Relaxed point defects in RbCB4N3 (C2/c)

Each is one defect in a periodic cell, named by the atoms that it adds and removes. Nearby atoms may have rearranged, and its site needn't be the most stable one. Unless it was free, the lattice is the bulk crystal's, which may come from another functional.

One N vacancy (B32C8N23Rb8, net moment 1 μB), relaxed in r2SCAN:
71
Lattice="10.2381 0 -0.095 -5.1191 -8.8699 0.0475 -10.0745 -17.7398 -11.2483" pbc="T T T"
Rb -13.469 -24.031 -11.086
B -4.082 -21.515 -8.653
C -2.748 -20.756 -8.709
C -0.066 -16.11 -8.717
B -0.084 -14.575 -8.679
B -2.7 -19.22 -8.603
N -1.409 -18.433 -8.576
B -1.369 -16.921 -8.616
C -7.837 -20.631 -8.456
N -3.952 -18.463 -8.48
B -3.929 -16.978 -8.48
C -5.214 -16.233 -8.51
N -2.653 -16.213 -8.492
N -3.955 -13.998 -8.466
N -1.402 -13.966 -8.456
B -11.658 -21.423 -8.413
B -9.109 -21.392 -8.433
B -6.562 -21.37 -8.405
N -10.391 -20.654 -8.39
N -5.269 -20.67 -8.426
B -10.372 -19.164 -8.41
B -5.241 -19.185 -8.429
B -7.817 -19.148 -8.432
N -9.095 -18.409 -8.382
N -6.52 -18.444 -8.436
B -6.498 -16.98 -8.436
B -9.067 -16.931 -8.421
B -5.212 -14.747 -8.449
B -2.669 -14.728 -8.448
N -7.771 -16.236 -8.271
N -6.492 -14.018 -8.292
B -7.677 -14.808 -8.042
Rb -0.827 -15.526 -5.691
Rb 1.515 -11.37 -5.732
Rb -3.656 -11.126 -5.596
Rb -6.017 -15.672 -5.515
N 1.492 -12.615 -2.867
B 2.774 -11.878 -2.865
C 0.213 -10.397 -2.876
N 2.774 -10.395 -2.894
B 1.498 -9.652 -2.853
B 4.05 -9.649 -2.923
N 4.052 -8.178 -2.904
B 2.775 -7.447 -2.895
C 2.773 -5.961 -2.929
N 5.334 -5.959 -2.856
B 1.49 -5.216 -2.895
B 4.057 -5.217 -2.858
B 6.609 -5.218 -2.908
N -3.628 -12.613 -2.816
N -1.064 -12.614 -2.795
B -4.906 -11.881 -2.778
B -2.346 -11.878 -2.805
B 0.213 -11.882 -2.845
C -4.905 -10.396 -2.793
N -2.346 -10.394 -2.794
B -1.07 -9.651 -2.845
N -1.067 -8.179 -2.797
N 1.497 -8.179 -2.825
B -2.346 -7.447 -2.764
B 0.216 -7.446 -2.799
B 5.335 -7.443 -2.846
C -2.344 -5.962 -2.793
N 0.216 -5.96 -2.805
B -1.061 -5.217 -2.774
N -6.183 -12.613 -2.74
B -3.622 -9.65 -2.747
N -3.622 -8.178 -2.728
Rb 1.553 -6.548 -0.042
Rb 4.012 -2.191 -0.043
Rb -1.109 -2.054 -0.032
